Relaxed surfaces of AlSc7O12 (R-3)

Miller indices refer to the conventional cell with roughly a = 8.8 Å, c = 10.1 Å. A slab's termination, or an adsorbate's site, needn't be the most stable one. Unless it was free, the lattice is the bulk crystal's, which may come from another functional.

A (21-31) slab with H added as an adsorbate (6 Al, 1 H, 72 O and 42 Sc atoms, net moment 1 μB), relaxed in RPBE with the first 75 atoms held:
121
Lattice="12.4258 0 0 -0.7786 13.6362 0 0 0 23.3693" pbc="T T F"
O 5.826 11.185 6.31
O -0.538 11.575 6.535
Al 11.391 13.225 6.489
O 3.201 13.071 6.595
O 9.696 13.178 6.711
O 9.03 9.673 6.844
O 2.75 9.783 6.786
O 4.931 4.27 6.932
O 0.677 0.944 7.027
O 11.147 4.27 6.951
O 8.334 6.025 6.993
O 2.131 6.069 7.017
Sc 4.098 11.384 7.166
O 11.349 7.449 7.288
O 5.125 7.451 7.282
Sc 6.247 5.738 7.389
Sc 0.066 5.758 7.39
Sc 7.067 10.27 7.44
Sc 9.292 7.769 7.546
Sc 3.077 7.87 7.501
Sc 3.029 4.238 7.615
Sc 9.204 4.223 7.623
Sc 0.917 10.353 7.553
Sc 2.72 0.269 7.705
Sc 10.077 11.138 7.713
Sc 8.833 0.313 7.835
O 6.887 0.819 7.926
Sc 11.923 2.563 7.91
O 3.559 2.169 8.036
O 9.762 2.172 7.986
Sc 5.707 2.476 7.976
O 0.984 3.903 8.29
O 7.184 3.91 8.307
O 8.093 11.79 8.403
O 1.593 11.874 8.526
O 1.285 8.503 8.639
O 7.48 8.405 8.676
O 5.308 9.93 8.655
O 11.464 9.926 8.741
Al 5.633 8.083 9.033
Al 11.869 8.098 9.032
O -0.166 6.213 9.41
O 6.013 6.205 9.429
O 3.791 7.696 9.539
O 3.283 4.427 9.614
O 9.514 4.431 9.608
O 10.004 7.686 9.563
O 4.293 12.406 9.551
O 10.554 12.315 9.735
O 2.371 0.499 9.909
O 8.737 0.481 9.918
O 11.785 1.978 9.906
Sc 6.513 0.156 10.044
O 5.496 2.057 9.99
Sc 3.343 2.301 10.25
Sc 7.355 4.748 10.248
Sc 1.164 4.759 10.25
Sc 9.628 2.332 10.255
Sc 0.353 0.012 10.398
Sc 2.328 12.162 10.435
Sc 8.541 12.162 10.435
Sc 5.081 10.675 10.471
Sc 4.27 5.928 10.62
Sc 10.505 5.939 10.622
Sc 2.091 8.387 10.62
Sc 8.233 8.356 10.614
Sc 11.347 10.531 10.825
O -0.061 8.63 10.88
O 6.075 8.709 10.963
O 3.063 10.188 10.96
O 9.123 10.206 10.951
O 6.527 12.009 11.134
O 2.152 6.26 11.256
O 8.347 6.257 11.262
O 0.363 11.917 11.319
O 1.644 2.985 11.33
O 7.864 2.992 11.31
O 11.838 4.465 11.438
O 5.609 4.473 11.457
Al 5.983 2.585 11.83
Al 12.243 2.599 11.845
O 6.365 0.745 12.107
O 0.129 0.735 12.231
O 4.145 2.199 12.228
O 10.391 2.231 12.2
O 2.862 12.526 12.392
O 9.044 12.529 12.445
O 4.452 6.78 12.577
O 10.68 6.768 12.562
O 1.89 8.521 12.83
Sc -0.277 8.214 12.895
O 8.101 8.496 12.87
Sc 5.923 8.174 12.963
O 10.971 9.868 12.956
Sc 8.986 10.349 13.035
Sc 8.638 6.451 13.248
Sc 2.796 10.372 13.171
Sc 6.927 13.044 13.161
Sc 4.579 0.338 13.334
Sc 10.711 0.437 13.349
Sc 8.541 2.891 13.332
Sc 2.415 6.452 13.258
Sc 2.375 2.818 13.372
Sc 5.373 4.942 13.477
Sc 11.612 4.951 13.478
Sc 0.819 12.875 13.49
O 0.314 3.23 13.587
O 6.504 3.218 13.579
O 4.793 9.797 13.7
O 3.302 4.617 13.854
O 9.522 4.632 13.856
O 0.506 6.419 13.934
O 6.714 6.407 13.92
O 8.837 0.962 13.992
O 2.72 0.896 14.09
O 7.367 11.154 14.082
O 1.452 11.215 14.257
O 5.178 12.701 14.259
O 11.35 13.137 14.575
Al 5.693 11.02 14.767
H 11.231 12.62 15.383

A (21-31) slab with H added as an adsorbate (6 Al, 1 H, 72 O and 42 Sc atoms, net moment 1 μB), relaxed in RPBE with the first 75 atoms held:
121
Lattice="12.4258 0 0 -0.7786 13.6362 0 0 0 23.3693" pbc="T T F"
O 5.826 11.185 6.31
O -0.538 11.575 6.535
Al 11.391 13.225 6.489
O 3.201 13.071 6.595
O 9.696 13.178 6.711
O 9.03 9.673 6.844
O 2.75 9.783 6.786
O 4.931 4.27 6.932
O 0.677 0.944 7.027
O 11.147 4.27 6.951
O 8.334 6.025 6.993
O 2.131 6.069 7.017
Sc 4.098 11.384 7.166
O 11.349 7.449 7.288
O 5.125 7.451 7.282
Sc 6.247 5.738 7.389
Sc 0.066 5.758 7.39
Sc 7.067 10.27 7.44
Sc 9.292 7.769 7.546
Sc 3.077 7.87 7.501
Sc 3.029 4.238 7.615
Sc 9.204 4.223 7.623
Sc 0.917 10.353 7.553
Sc 2.72 0.269 7.705
Sc 10.077 11.138 7.713
Sc 8.833 0.313 7.835
O 6.887 0.819 7.926
Sc 11.923 2.563 7.91
O 3.559 2.169 8.036
O 9.762 2.172 7.986
Sc 5.707 2.476 7.976
O 0.984 3.903 8.29
O 7.184 3.91 8.307
O 8.093 11.79 8.403
O 1.593 11.874 8.526
O 1.285 8.503 8.639
O 7.48 8.405 8.676
O 5.308 9.93 8.655
O 11.464 9.926 8.741
Al 5.633 8.083 9.033
Al 11.869 8.098 9.032
O -0.166 6.213 9.41
O 6.013 6.205 9.429
O 3.791 7.696 9.539
O 3.283 4.427 9.614
O 9.514 4.431 9.608
O 10.004 7.686 9.563
O 4.293 12.406 9.551
O 10.554 12.315 9.735
O 2.371 0.499 9.909
O 8.737 0.481 9.918
O 11.785 1.978 9.906
Sc 6.513 0.156 10.044
O 5.496 2.057 9.99
Sc 3.343 2.301 10.25
Sc 7.355 4.748 10.248
Sc 1.164 4.759 10.25
Sc 9.628 2.332 10.255
Sc 0.353 0.012 10.398
Sc 2.328 12.162 10.435
Sc 8.541 12.162 10.435
Sc 5.081 10.675 10.471
Sc 4.27 5.928 10.62
Sc 10.505 5.939 10.622
Sc 2.091 8.387 10.62
Sc 8.233 8.356 10.614
Sc 11.347 10.531 10.825
O -0.061 8.63 10.88
O 6.075 8.709 10.963
O 3.063 10.188 10.96
O 9.123 10.206 10.951
O 6.527 12.009 11.134
O 2.152 6.26 11.256
O 8.347 6.257 11.262
O 0.363 11.917 11.319
O 1.642 2.996 11.326
O 7.856 2.986 11.306
O 11.841 4.478 11.439
O 5.602 4.475 11.456
Al 5.978 2.579 11.836
Al 12.23 2.611 11.843
O 6.341 0.734 12.11
O 0.156 0.76 12.218
O 4.136 2.19 12.227
O 10.392 2.247 12.198
O 2.904 12.428 12.421
O 9.024 12.508 12.449
O 4.45 6.798 12.573
O 10.675 6.766 12.559
O 1.893 8.568 12.846
Sc -0.296 8.197 12.876
O 8.104 8.501 12.869
Sc 5.939 8.175 12.957
O 10.986 9.858 12.97
Sc 8.991 10.377 13.047
Sc 2.851 10.378 13.094
Sc 8.638 6.452 13.248
Sc 6.929 13.06 13.17
Sc 4.545 0.306 13.33
Sc 8.553 2.878 13.329
Sc 2.424 6.454 13.259
Sc 10.743 0.4 13.416
Sc 2.373 2.843 13.362
Sc 5.381 4.942 13.475
Sc 11.608 4.952 13.482
O 0.318 3.247 13.583
O 6.502 3.226 13.574
Sc 0.542 13.078 13.586
O 4.76 9.824 13.65
O 3.304 4.638 13.852
O 9.526 4.64 13.861
O 0.51 6.434 13.929
O 6.712 6.416 13.916
O 8.804 0.965 13.993
O 2.673 0.928 14.082
O 7.336 11.139 14.076
O 5.162 12.718 14.285
O 1.462 11.259 14.39
O 11.305 13.15 14.521
Al 5.671 11.034 14.758
H 0.948 10.827 15.087

A (21-31) slab (6 Al, 72 O and 42 Sc atoms), relaxed in RPBE with the first 75 atoms held:
120
Lattice="12.4258 0 0 -0.7786 13.6362 0 0 0 23.3693" pbc="T T F"
O 5.826 11.185 6.31
O -0.538 11.575 6.535
Al 11.391 13.225 6.489
O 3.201 13.071 6.595
O 9.696 13.178 6.711
O 9.03 9.673 6.844
O 2.75 9.783 6.786
O 4.931 4.27 6.932
O 0.677 0.944 7.027
O 11.147 4.27 6.951
O 8.334 6.025 6.993
O 2.131 6.069 7.017
Sc 4.098 11.384 7.166
O 11.349 7.449 7.288
O 5.125 7.451 7.282
Sc 6.247 5.738 7.389
Sc 0.066 5.758 7.39
Sc 7.067 10.27 7.44
Sc 9.292 7.769 7.546
Sc 3.077 7.87 7.501
Sc 3.029 4.238 7.615
Sc 9.204 4.223 7.623
Sc 0.917 10.353 7.553
Sc 2.72 0.269 7.705
Sc 10.077 11.138 7.713
Sc 8.833 0.313 7.835
O 6.887 0.819 7.926
Sc 11.923 2.563 7.91
O 3.559 2.169 8.036
O 9.762 2.172 7.986
Sc 5.707 2.476 7.976
O 0.984 3.903 8.29
O 7.184 3.91 8.307
O 8.093 11.79 8.403
O 1.593 11.874 8.526
O 1.285 8.503 8.639
O 7.48 8.405 8.676
O 5.308 9.93 8.655
O 11.464 9.926 8.741
Al 5.633 8.083 9.033
Al 11.869 8.098 9.032
O -0.166 6.213 9.41
O 6.013 6.205 9.429
O 3.791 7.696 9.539
O 3.283 4.427 9.614
O 9.514 4.431 9.608
O 10.004 7.686 9.563
O 4.293 12.406 9.551
O 10.554 12.315 9.735
O 2.371 0.499 9.909
O 8.737 0.481 9.918
O 11.785 1.978 9.906
Sc 6.513 0.156 10.044
O 5.496 2.057 9.99
Sc 3.343 2.301 10.25
Sc 7.355 4.748 10.248
Sc 1.164 4.759 10.25
Sc 9.628 2.332 10.255
Sc 0.353 0.012 10.398
Sc 2.328 12.162 10.435
Sc 8.541 12.162 10.435
Sc 5.081 10.675 10.471
Sc 4.27 5.928 10.62
Sc 10.505 5.939 10.622
Sc 2.091 8.387 10.62
Sc 8.233 8.356 10.614
Sc 11.347 10.531 10.825
O -0.061 8.63 10.88
O 6.075 8.709 10.963
O 3.063 10.188 10.96
O 9.123 10.206 10.951
O 6.527 12.009 11.134
O 2.152 6.26 11.256
O 8.347 6.257 11.262
O 0.363 11.917 11.319
O 1.643 2.991 11.33
O 7.856 3.002 11.306
O 11.847 4.482 11.44
O 5.6 4.474 11.46
Al 5.991 2.588 11.837
Al 12.227 2.604 11.836
O 6.397 0.761 12.128
O 0.125 0.757 12.215
O 4.149 2.184 12.23
O 10.38 2.283 12.194
O 3.06 12.452 12.341
O 8.988 12.533 12.466
O 4.45 6.784 12.579
O 10.676 6.776 12.562
O 1.875 8.519 12.834
Sc -0.274 8.212 12.893
O 8.098 8.514 12.883
O 10.973 9.868 12.944
Sc 5.936 8.123 12.959
Sc 9.027 10.374 13.034
Sc 8.656 6.464 13.246
Sc 2.714 10.418 13.164
Sc 7.005 13.186 13.156
Sc 4.518 0.334 13.316
Sc 8.568 2.918 13.324
Sc 2.405 6.449 13.255
Sc 10.793 0.417 13.43
Sc 2.357 2.817 13.368
Sc 5.368 4.929 13.479
Sc 11.612 4.949 13.48
O 0.31 3.236 13.587
O 6.511 3.237 13.581
Sc 0.557 12.941 13.703
O 4.757 9.74 13.841
O 3.302 4.618 13.852
O 9.525 4.662 13.876
O 0.503 6.417 13.938
O 6.712 6.416 13.918
O 8.83 1.014 14.025
O 2.684 0.905 14.083
O 7.386 11.144 14.159
O 1.457 11.256 14.274
O 5.192 12.745 14.331
Al 5.69 11.097 14.379
O 11.255 13.139 14.558
